Relaxed structures from a DFT study of an O vacancy near the interface of amorphous HfO2 on amorphous In3GaZn2O8

They can include metastable forms and reference structures, such as a clean host or a free molecule. Learned potentials proposed many of the starting structures, and made any amorphous part.

A reaction's end (Ga10H2Hf40In30O159Zn20), relaxed in r2SCAN:
261
Lattice="11 0 0 0 11 0 0 0 26.6804" pbc="T T T"
O 4.329 5.568 0.242
In 1.756 9.179 0.229
O 4.126 0.212 0.573
O 3.547 8.211 0.596
Ga 0.772 4.081 0.748
O 10.442 5.406 0.898
In 9.608 1.833 1.012
Zn 4.879 1.947 1.087
O 0.398 7.769 1.117
O 6.791 9.893 1.186
O 6.911 5.322 1.597
Zn 6.852 7.442 1.601
O 8.795 7.44 1.584
In 9.844 9.342 1.791
O 0.819 10.269 1.774
O 0.481 2.608 1.873
O 1.92 5.052 1.942
In 3.707 6.479 2.017
In 4.734 9.635 1.969
O 9.14 0.244 2.395
Zn 7.17 0.375 2.367
In 1.776 1.01 2.434
In 8.849 5.298 2.359
Ga 0.761 6.461 2.43
O 3.473 2.259 2.519
O 6.259 2.207 2.571
Zn 5.94 4.074 2.725
O 9.063 3.202 2.779
O 5.302 7.691 2.771
O 2.185 7.331 3.233
O 3.106 10.444 3.176
Zn 2.96 3.901 3.389
O 4.551 5.086 3.516
O 5.767 10.706 3.615
O 10.522 5.888 3.66
Zn 4.367 1.016 3.861
O 10.405 9.059 3.9
In 1.645 9.166 3.928
Zn 7.721 2.41 3.985
In 10.897 3.515 4.033
O 0.611 1.374 4.271
O 7.888 5.654 4.258
In 9.951 0.072 4.569
In 5.716 6.641 4.7
In 9.237 7.401 4.705
O 7.264 8.127 4.834
O 1.793 3.926 4.903
O 8.027 0.701 4.951
In 6.631 9.953 5.398
O 3.494 1.423 5.488
O 7.002 3.111 5.665
O 9.732 3.723 5.713
O 3.854 6.913 5.809
Ga 8.032 4.685 5.883
O 1.89 9.098 5.981
In 1.532 1.42 6.25
In 2.59 5.28 6.297
O 6.276 5.51 6.368
O 4.753 9.73 6.457
O 10.75 0.111 6.552
O 9.842 8.042 6.582
Ga 3.443 8.431 6.743
Ga 4.224 0.461 6.89
Zn 5.452 3.593 6.873
In 7.623 1.472 6.972
Zn 0.301 9.22 7.051
O 7.508 10.394 7.246
O 5.557 1.583 7.435
O 8.743 5.396 7.489
O 0.966 5.626 7.496
O 3.777 4.189 7.552
In 10.52 4.069 7.717
O 2.697 0.434 7.892
O 0.831 2.386 7.985
Ga 9.091 7.146 7.96
O 9.059 2.359 8.125
Zn 6.444 6.045 8.179
In 10.323 0.622 8.586
O 3.016 8.107 8.551
O 6.342 4.056 8.798
O 7.495 7.63 8.78
O 0.536 9.787 8.937
Zn 1.37 6.717 9.047
In 7.025 9.748 9.138
O 10.352 7.07 9.302
Zn 5.403 1.336 9.434
Zn 2.106 2.087 9.419
In 2.643 10.003 9.492
In 4.348 4.457 9.584
O 4.899 10.418 9.644
O 7.266 1.171 9.738
In 8.01 3.369 9.787
O 10.029 4.29 9.838
O 5.336 6.391 9.798
O 9.078 10.055 9.767
O 3.992 2.462 9.947
O 2.676 5.657 10.211
Ga 10.514 8.815 10.31
O 10.443 1.254 10.54
In 3.744 7.4 10.647
O 2.306 0.552 10.8
Ga 9.78 5.956 10.811
O 1.255 7.893 10.782
In 6.983 7.105 11.058
O 1.65 3.035 11.221
O 7.983 5.297 11.185
O 6.578 9.124 11.172
In 8.55 0.591 11.268
O 9.14 7.699 11.375
In 10.611 3.086 11.631
O 3.459 9.166 11.641
Ga 5.086 10.149 11.607
O 8.498 2.715 11.795
Zn 0.746 0.408 11.865
In 3.567 1.966 11.995
O 4.046 4.1 12.125
In 2.052 4.88 12.089
O 10.833 9.712 12.112
O 10.874 5.291 12.195
O 5.426 0.902 12.276
O 5.267 6.84 12.501
In 1.396 8.373 12.812
Zn 8.093 4.271 12.905
O 8.057 10.701 13.036
In 9.141 8.819 13.144
O 10.815 1.526 13.18
Ga 5.003 5.17 13.224
O 2.295 6.509 13.448
O 2.631 1.023 13.641
O 5.185 9.859 13.696
O 6.418 4.15 13.757
O 1.223 3.923 13.96
O 10.703 7.592 13.956
O 7.68 7.689 14.027
Zn 5.817 8.035 13.991
Hf 6.38 0.392 14.209
O 9.266 4.662 14.388
Hf 0.083 5.669 14.371
Zn 3.385 10.384 14.402
Zn 9.791 0.72 14.68
Hf 1.183 2.066 14.7
O 2.256 8.79 14.75
O 4.369 5.311 14.999
O 5.232 1.936 15.062
O 8.121 0.321 15.406
Hf 3.148 6.952 15.367
O 0.51 10.975 15.401
Zn 8.32 6.725 15.508
O 10.401 2.408 15.7
Hf 5.862 3.886 15.712
O 4.893 7.997 15.712
O 1.536 5.846 15.926
O 5.858 10.759 16.192
O 2.469 2.398 16.258
O 7.538 2.76 16.32
O 7.048 5.399 16.342
O 10.034 5.976 16.267
Hf 9.259 3.907 16.364
O 3.15 10.714 16.386
Hf 1.35 9.743 16.651
Hf 4.375 1.237 16.814
O 7.663 7.932 17.022
Hf 5.856 8.945 17.246
Hf 7.848 0.882 17.297
O 4.747 3.393 17.335
O 2.535 7.796 17.318
O 10.848 8.269 17.334
O 0.113 4.066 17.603
Hf 0.623 6.38 17.658
O 9.585 10.649 17.674
Hf 1.963 3.249 17.959
O 8.636 4.58 18.2
O 5.99 1.266 18.282
Hf 7.091 5.977 18.313
Hf 9.091 8.769 18.295
O 9.175 1.964 18.417
O 5.328 7.288 18.37
O 7.3 10.036 18.499
O 1.364 10.58 18.518
O 3.38 1.847 18.674
O 2.206 5.133 18.705
O 4.626 9.769 18.737
O 0.818 2.046 19.135
Hf 3.532 8.034 19.157
Hf 10.453 0.46 19.351
Hf 5.254 2.962 19.388
Hf 10.032 3.606 19.419
O 6.078 4.744 19.401
O 8.366 7.131 19.422
O 10.683 5.834 19.492
O 1.477 7.668 19.73
Hf 2.637 0.481 20.027
O 10.128 9.323 19.961
Hf 6.281 10.965 20.143
O 6.816 2.207 20.513
Hf 1.56 5.738 20.603
O 3.707 6.585 20.564
O 4.583 0.976 20.719
O 8.708 4.417 20.735
O 2.981 9.522 20.741
O 9.84 1.941 20.858
O 0.759 0.061 21.008
O 4.282 3.634 21.049
O 0.548 3.981 20.964
O 8.053 10.832 21.035
Hf 9.34 6.295 21.082
Hf 0.762 8.986 21.221
O 2.376 1.845 21.572
O 5.888 9.557 21.631
O 0.152 6.937 21.893
Hf 0.459 2.123 21.985
Hf 7.515 3.341 21.984
O 8.042 7.546 21.982
Hf 4.449 5.442 22.088
O 6.472 5.029 22.344
O 2.341 5.619 22.462
Hf 8.079 9.491 22.474
Hf 4.135 2.104 22.59
Hf 4.109 9.127 22.588
O 10.138 9.354 22.788
O 2.035 8.563 22.854
O 8.995 5.389 22.989
O 4.035 0.058 23.13
O 6.135 2.133 23.161
O 4.877 7.226 23.154
O 4.056 4.001 23.505
O 0.315 0.781 23.601
O 8.556 2.845 23.731
O 0.416 3.299 23.696
Hf 7.314 6.459 23.711
Hf 1.417 6.859 23.765
O 7.209 8.47 24.14
O 8.443 10.798 24.24
Hf 9.864 4.312 24.494
O 3.138 1.934 24.588
Hf 7.338 1.453 24.716
O 3.998 9.076 24.726
Hf 10.53 10.19 24.651
O 5.837 5.654 24.902
O 0.085 5.872 24.938
O 2.861 6.176 24.969
O 5.994 0.003 25.212
Hf 3.872 0.075 25.215
Hf 0.98 1.856 25.209
O 0.489 8.376 25.2
Hf 3.707 4.13 25.445
O 8.537 6.09 25.377
Hf 4.552 7.242 25.465
O 1.859 10.8 25.541
Hf 7.224 9.52 25.919
O 10.579 0.636 26.131
O 10.472 3.19 26.118
O 5.254 3.074 26.228
O 2.025 3.435 26.248
H 8.102 4.278 26.249
O 9.257 9.113 26.207
Hf 10.054 7.081 26.311
H 7.95 3.533 26.357
O 6.203 7.877 26.462
O 7.854 1.657 26.575
Zn 6.239 4.807 26.594

A reaction's end (Ga10H2Hf40In30O159Zn20), relaxed in r2SCAN:
261
Lattice="11 0 0 0 11 0 0 0 26.6804" pbc="T T T"
H 7.676 3.269 0.036
O 4.327 5.568 0.249
In 1.67 9.22 0.245
O 4.838 0.043 0.511
O 3.441 8.188 0.628
Ga 0.767 4.052 0.757
O 10.454 5.344 0.904
In 9.583 1.755 0.96
Zn 5.011 1.918 1.072
O 0.414 7.682 1.051
O 7.404 9.639 1.406
O 8.832 7.323 1.498
O 6.895 5.341 1.608
Zn 6.884 7.481 1.59
O 0.482 2.506 1.744
In 9.612 9.358 1.805
O 0.672 10.158 1.867
O 1.909 4.971 1.991
In 3.663 6.423 2.038
In 4.702 9.511 1.962
Zn 7.181 0.342 2.348
In 1.73 0.943 2.307
O 3.494 2.158 2.403
In 8.843 5.264 2.35
Ga 0.734 6.413 2.403
O 9.182 0.355 2.484
O 6.369 2.227 2.511
Zn 5.952 4.073 2.737
O 9.105 3.188 2.754
O 5.291 7.626 2.757
O 3.055 10.389 3.033
O 2.138 7.293 3.236
Zn 2.982 3.769 3.38
O 4.524 5.025 3.526
O 5.746 10.646 3.524
O 10.507 5.864 3.663
Zn 4.294 0.897 3.795
In 1.529 9.147 3.83
O 10.266 9.033 3.887
Zn 7.762 2.391 3.976
In 10.901 3.496 4.027
O 0.633 1.355 4.216
O 7.869 5.62 4.251
In 9.946 0.083 4.559
In 5.702 6.605 4.7
In 9.216 7.358 4.735
O 7.239 8.093 4.831
O 1.811 3.838 4.909
O 7.992 0.667 4.95
O 3.503 1.4 5.426
In 6.617 9.933 5.362
O 7.003 3.088 5.651
O 9.728 3.692 5.703
O 3.836 6.896 5.784
Ga 8.025 4.658 5.878
O 1.85 9.105 5.886
In 1.538 1.455 6.203
In 2.586 5.255 6.269
O 6.268 5.485 6.37
O 4.72 9.726 6.384
O 10.747 0.135 6.53
O 9.835 8.048 6.588
Ga 3.396 8.436 6.671
Ga 4.221 0.457 6.849
Zn 5.45 3.582 6.867
In 7.61 1.448 6.968
Zn 0.298 9.24 7.016
O 7.462 10.372 7.232
O 5.542 1.577 7.424
O 3.768 4.174 7.541
O 8.751 5.398 7.463
O 0.96 5.615 7.463
In 10.513 4.062 7.709
O 2.693 0.439 7.847
O 0.829 2.384 7.969
Ga 9.092 7.142 7.962
O 9.045 2.354 8.117
Zn 6.436 6.046 8.174
O 2.985 8.119 8.493
In 10.334 0.635 8.572
O 6.336 4.061 8.797
O 7.495 7.617 8.783
O 0.53 9.793 8.91
Zn 1.365 6.717 9.01
In 7.023 9.739 9.134
O 10.359 7.065 9.298
Zn 5.387 1.326 9.419
Zn 2.104 2.098 9.405
In 2.638 10.016 9.454
In 4.339 4.462 9.573
O 4.884 10.409 9.636
O 7.251 1.167 9.731
In 8 3.364 9.785
O 10.018 4.29 9.83
O 5.318 6.404 9.787
O 9.077 10.057 9.754
O 3.987 2.465 9.939
O 2.662 5.66 10.192
Ga 10.517 8.819 10.295
O 10.437 1.258 10.533
In 3.716 7.418 10.611
O 2.299 0.554 10.78
Ga 9.774 5.958 10.809
O 1.268 7.906 10.765
In 6.971 7.105 11.056
O 1.646 3.04 11.215
O 7.978 5.3 11.185
O 6.576 9.13 11.167
In 8.543 0.589 11.256
O 9.139 7.704 11.363
In 10.606 3.089 11.624
O 3.456 9.166 11.647
Ga 5.079 10.15 11.603
O 8.493 2.716 11.795
Zn 0.743 0.415 11.854
In 3.561 1.971 11.984
O 4.04 4.108 12.12
In 2.047 4.889 12.081
O 10.835 9.715 12.098
O 10.869 5.292 12.193
O 5.419 0.906 12.269
O 5.266 6.846 12.497
In 1.403 8.383 12.803
Zn 8.1 4.277 12.909
O 8.056 10.707 13.032
In 9.141 8.824 13.131
O 10.821 1.535 13.179
Ga 5 5.177 13.219
O 2.282 6.515 13.453
O 2.635 1.034 13.639
O 5.187 9.869 13.696
O 6.421 4.167 13.757
O 10.705 7.6 13.948
O 1.226 3.937 13.96
O 7.681 7.699 14.022
Zn 5.816 8.042 13.983
Hf 6.38 0.405 14.201
O 9.263 4.684 14.399
Hf 0.087 5.681 14.376
Zn 3.388 10.394 14.404
Zn 9.796 0.742 14.684
Hf 1.187 2.08 14.698
O 2.256 8.804 14.75
O 4.371 5.325 14.997
O 5.239 1.958 15.063
O 0.517 -0.001 15.407
O 8.12 0.352 15.4
Hf 3.147 6.965 15.367
Zn 8.324 6.731 15.498
O 10.407 2.435 15.705
Hf 5.869 3.908 15.712
O 4.893 8.009 15.706
O 1.537 5.859 15.941
O 5.856 10.779 16.188
O 2.476 2.418 16.257
O 7.543 2.783 16.332
O 10.037 5.992 16.279
Hf 9.263 3.93 16.384
O 7.06 5.412 16.353
O 3.159 10.731 16.392
Hf 1.356 9.762 16.655
Hf 4.377 1.264 16.81
O 7.661 7.945 17.011
Hf 5.859 8.96 17.236
Hf 7.849 0.906 17.296
O 4.761 3.421 17.342
O 2.547 7.814 17.319
O 10.854 8.287 17.324
O 0.103 4.084 17.625
Hf 0.626 6.4 17.674
O 9.591 10.681 17.664
Hf 1.95 3.264 17.957
O 8.636 4.597 18.23
O 5.983 1.288 18.286
Hf 7.098 5.998 18.322
Hf 9.09 8.799 18.27
O 9.166 1.983 18.444
O 5.331 7.303 18.368
O 7.3 10.058 18.467
O 1.374 10.59 18.526
O 3.38 1.879 18.678
O 2.207 5.139 18.718
O 4.658 9.782 18.761
O 0.812 2.05 19.127
Hf 3.538 8.049 19.161
Hf 10.44 0.481 19.362
Hf 5.248 2.993 19.397
O 6.097 4.767 19.431
O 8.37 7.168 19.421
Hf 10.033 3.623 19.452
O 10.682 5.838 19.517
O 1.479 7.669 19.714
O 10.144 9.346 19.92
Hf 2.629 0.511 20.025
Hf 6.256 10.983 20.116
O 6.815 2.232 20.505
Hf 1.557 5.74 20.617
O 3.712 6.607 20.572
O 4.577 1.002 20.73
O 2.982 9.547 20.729
O 8.725 4.45 20.788
O 9.852 1.948 20.892
O 0.76 0.082 21.018
O 0.568 3.969 20.983
O 8.043 10.809 20.972
O 4.314 3.683 21.084
Hf 9.331 6.346 21.099
Hf 0.745 8.998 21.19
O 2.381 1.894 21.558
O 5.873 9.612 21.682
O 0.159 6.959 21.883
Hf 0.477 2.107 22.023
Hf 7.462 3.393 21.975
O 7.967 7.561 21.993
Hf 4.452 5.512 22.123
O 6.476 5.098 22.406
O 2.342 5.65 22.479
Hf 7.966 9.512 22.459
Hf 4.12 2.148 22.609
Hf 4.042 9.193 22.603
O 10.083 9.344 22.704
O 2.01 8.596 22.821
O 9.053 5.489 23.021
O 6.123 2.156 23.137
O 3.946 0.105 23.157
O 4.798 7.32 23.198
O 4.084 4.064 23.535
O 0.541 0.667 23.678
O 8.503 2.936 23.745
O 0.414 3.241 23.721
Hf 7.379 6.496 23.776
Hf 1.427 6.908 23.775
O 8.469 10.902 24.093
O 7.337 8.487 24.276
Hf 9.892 4.335 24.494
O 3.212 1.984 24.618
Hf 10.408 10.172 24.551
Hf 7.335 1.486 24.682
O 3.831 9.151 24.776
O 0.069 5.941 24.925
O 6.032 10.973 24.9
O 5.85 5.819 24.954
O 2.847 6.205 24.99
O 0.555 8.509 25.17
Hf 3.984 0.123 25.259
Hf 1.025 1.807 25.299
Hf 3.723 4.139 25.465
O 8.525 5.882 25.472
Hf 4.491 7.321 25.499
Hf 7.232 9.694 26.031
O 10.628 0.523 26.098
O 10.371 3.112 26.093
O 9.242 9.07 26.118
O 2.182 0.202 26.239
O 5.346 3.081 26.191
O 1.977 3.515 26.182
Hf 10.025 7.083 26.341
H 8.129 3.846 26.541
O 7.815 1.067 26.582
Zn 6.277 4.894 26.576
O 6.028 8.169 26.566

A reaction's end (Ga10H2Hf40In30O159Zn20), relaxed in r2SCAN:
261
Lattice="11 0 0 0 11 0 0 0 26.6804" pbc="T T T"
In 1.677 9.244 0.229
O 4.342 5.615 0.361
O 4.935 0.07 0.54
O 3.42 8.219 0.685
Ga 0.857 4.085 0.762
In 9.633 1.808 0.947
O 10.515 5.384 0.92
Zn 5.066 1.92 1.078
O 0.401 7.759 1.111
O 7.019 5.294 1.379
Zn 6.898 7.393 1.421
O 7.443 9.706 1.405
O 8.84 7.338 1.558
In 9.582 9.401 1.772
O 0.577 2.591 1.896
In 4.859 9.49 1.893
O 0.675 10.208 1.874
In 1.882 0.943 1.962
O 1.927 5.037 2.026
In 3.643 6.489 2.095
Zn 7.201 0.448 2.219
In 8.882 5.266 2.341
O 3.563 2.179 2.389
Zn 5.926 4.174 2.447
Ga 0.723 6.452 2.419
O 9.215 0.418 2.487
O 6.415 2.319 2.486
O 5.368 7.603 2.748
O 9.144 3.202 2.769
O 3.112 10.402 2.903
Zn 3.032 3.79 3.327
O 2.109 7.348 3.285
O 4.593 5.025 3.485
O 5.783 10.709 3.488
O 10.488 5.94 3.675
In 1.517 9.255 3.689
Zn 4.234 0.84 3.797
O 10.244 9.094 3.871
Zn 7.731 2.444 3.961
In 10.986 3.375 3.984
O 7.866 5.628 4.229
O 0.677 1.273 4.253
In 9.926 0.129 4.514
In 5.751 6.596 4.667
In 9.222 7.389 4.674
O 1.845 3.929 4.813
O 7.987 0.707 4.946
O 7.267 8.114 4.855
In 6.622 9.967 5.294
O 3.487 1.349 5.449
O 9.786 3.674 5.641
O 7.04 3.113 5.679
O 3.82 6.925 5.674
O 1.829 9.313 5.745
Ga 8.077 4.667 5.854
In 1.53 1.183 6.218
In 2.598 5.277 6.224
O 4.726 9.729 6.3
O 6.31 5.536 6.373
O 10.647 0.059 6.516
Ga 3.338 8.488 6.512
O 9.885 7.959 6.554
Ga 4.246 0.434 6.874
Zn 5.491 3.616 6.873
In 7.613 1.442 6.967
Zn 0.31 9.191 6.978
O 7.427 10.366 7.197
O 5.546 1.594 7.407
O 8.814 5.333 7.446
O 3.816 4.254 7.51
O 1.006 5.554 7.478
In 10.571 3.997 7.665
O 2.727 0.324 7.883
O 0.85 2.276 7.92
Ga 9.141 7.071 7.945
O 9.071 2.342 8.083
Zn 6.36 6.083 8.188
O 2.834 8.117 8.253
In 10.315 0.6 8.562
O 6.327 4.102 8.805
O 7.534 7.572 8.758
O 0.495 9.782 8.858
Zn 1.473 6.747 8.977
In 7.017 9.688 9.092
O 10.413 7.044 9.289
Zn 5.397 1.318 9.412
Zn 2.133 1.956 9.354
In 2.64 9.816 9.515
In 4.307 4.482 9.565
O 4.955 10.388 9.601
O 7.27 1.216 9.692
O 9.049 10.045 9.725
In 8.012 3.376 9.75
O 10.043 4.26 9.798
O 3.983 2.462 9.896
O 5.275 6.447 9.85
O 2.649 5.673 10.246
Ga 10.513 8.82 10.259
O 10.429 1.217 10.522
O 2.314 0.47 10.741
O 1.341 8.047 10.711
Ga 9.804 5.928 10.781
In 7.012 7.086 11.025
In 3.766 7.212 11.136
In 8.517 0.579 11.239
O 1.655 2.978 11.196
O 8.008 5.278 11.172
O 6.646 9.116 11.171
O 9.168 7.682 11.342
In 10.605 3.05 11.59
O 3.545 9.174 11.626
Ga 5.149 10.143 11.578
O 8.493 2.706 11.761
Zn 0.764 0.41 11.851
In 3.564 1.933 11.943
O 4.061 4.095 12.101
In 2.035 4.805 12.117
O 10.81 9.717 12.083
O 5.433 0.896 12.248
O 10.878 5.263 12.178
O 5.408 6.791 12.579
In 1.36 8.382 12.795
Zn 8.059 4.227 12.9
O 8.069 10.724 13.037
In 9.135 8.823 13.11
O 10.83 1.538 13.165
O 2.602 6.616 13.197
Ga 5.002 5.116 13.272
O 2.616 1.023 13.595
O 5.218 9.867 13.717
O 6.408 4.092 13.797
O 10.72 7.534 13.876
O 1.233 3.953 13.973
O 7.728 7.734 14.091
Zn 5.867 8.058 14.068
Hf 6.378 0.419 14.243
O 9.215 4.607 14.401
Hf 10.979 5.618 14.374
Zn 3.392 10.398 14.374
Zn 9.784 0.747 14.67
Hf 1.189 2.058 14.717
O 2.25 8.793 14.699
O 4.343 5.313 15.015
O 5.208 1.93 15.104
Hf 3.161 7 15.345
O 8.111 0.38 15.409
O 0.502 10.986 15.395
Zn 8.286 6.764 15.596
O 10.417 2.436 15.689
Hf 5.845 3.889 15.775
O 1.487 5.953 15.829
O 4.891 8.017 15.755
O 5.884 10.785 16.239
O 2.463 2.406 16.266
O 9.991 5.968 16.259
O 3.137 10.735 16.332
O 7.514 2.78 16.359
Hf 9.245 3.897 16.422
O 6.998 5.433 16.381
Hf 1.352 9.758 16.67
Hf 4.373 1.223 16.879
O 7.638 7.953 17.097
Hf 7.836 0.897 17.329
O 2.506 7.821 17.3
Hf 5.822 8.992 17.33
O 4.715 3.398 17.37
O 10.815 8.275 17.35
O 0.124 4.115 17.601
Hf 0.611 6.384 17.656
O 9.546 10.669 17.689
Hf 1.989 3.282 17.97
O 8.628 4.628 18.231
O 6.009 1.306 18.35
O 9.191 2.019 18.381
Hf 7.082 6.021 18.36
O 5.3 7.35 18.445
Hf 9.079 8.8 18.355
O 1.38 10.604 18.508
O 7.264 10.065 18.596
O 3.386 1.862 18.704
O 2.181 5.194 18.698
O 4.484 9.834 18.66
O 0.836 2.078 19.08
Hf 3.47 8.078 19.181
Hf 10.494 0.501 19.339
O 6.035 4.793 19.395
Hf 5.26 3.003 19.466
Hf 10.038 3.634 19.462
O 10.658 5.848 19.523
O 8.339 7.17 19.514
O 1.437 7.708 19.752
O 10.134 9.395 19.961
Hf 2.66 0.504 20.069
Hf 6.359 0.102 20.263
O 6.832 2.316 20.594
Hf 1.527 5.77 20.636
O 3.643 6.625 20.598
O 4.586 1.036 20.773
O 9.918 1.93 20.821
O 8.708 4.409 20.783
O 3.005 9.549 20.773
O 0.783 0.083 21.015
O 0.563 3.974 20.988
O 4.253 3.707 21.101
O 8.086 10.9 21.149
Hf 9.293 6.299 21.152
Hf 0.706 9.018 21.277
O 2.356 1.894 21.596
O 5.899 9.646 21.717
O 0.109 6.929 21.917
Hf 0.448 2.131 22.069
Hf 4.402 5.527 22.138
O 8.07 7.586 22.135
Hf 7.493 3.472 22.174
O 6.416 5.223 22.31
O 2.294 5.622 22.513
Hf 4.113 2.175 22.637
Hf 4.053 9.191 22.627
Hf 7.98 9.563 22.602
O 10.14 9.371 22.753
O 2.016 8.544 22.853
O 6.104 2.185 23.126
O 8.886 5.299 23.056
O 3.969 0.103 23.169
O 4.811 7.328 23.224
O 4.109 4.1 23.6
O 0.584 0.686 23.709
O 8.715 2.625 23.668
O 0.366 3.272 23.784
Hf 7.255 6.525 23.775
Hf 1.397 6.857 23.816
O 7.162 8.525 24.332
O 8.482 10.747 24.269
H 7.027 3.988 24.361
O 3.197 1.953 24.603
Hf 9.709 4.236 24.618
Hf 10.398 10.232 24.606
O 3.835 9.199 24.824
Hf 7.121 2.052 24.949
O 10.965 5.904 24.904
O 6.055 0.256 24.964
O 5.766 5.857 25.063
O 2.846 6.253 25.052
O 0.559 8.491 25.219
Hf 4.051 0.162 25.265
Hf 1.11 1.893 25.268
O 8.468 6.07 25.489
Hf 3.887 4.275 25.562
Hf 4.499 7.381 25.591
H 8.229 3.488 26.046
Hf 7.278 9.902 25.989
O 5.484 2.995 26.132
O 10.765 0.567 26.159
O 10.593 3.138 26.203
Zn 6.968 4.743 26.209
O 9.278 9.101 26.196
O 2.168 3.524 26.282
Hf 10.06 7.117 26.346
O 2.303 0.312 26.466
O 7.877 1.044 26.654
O 5.967 8.353 26.651
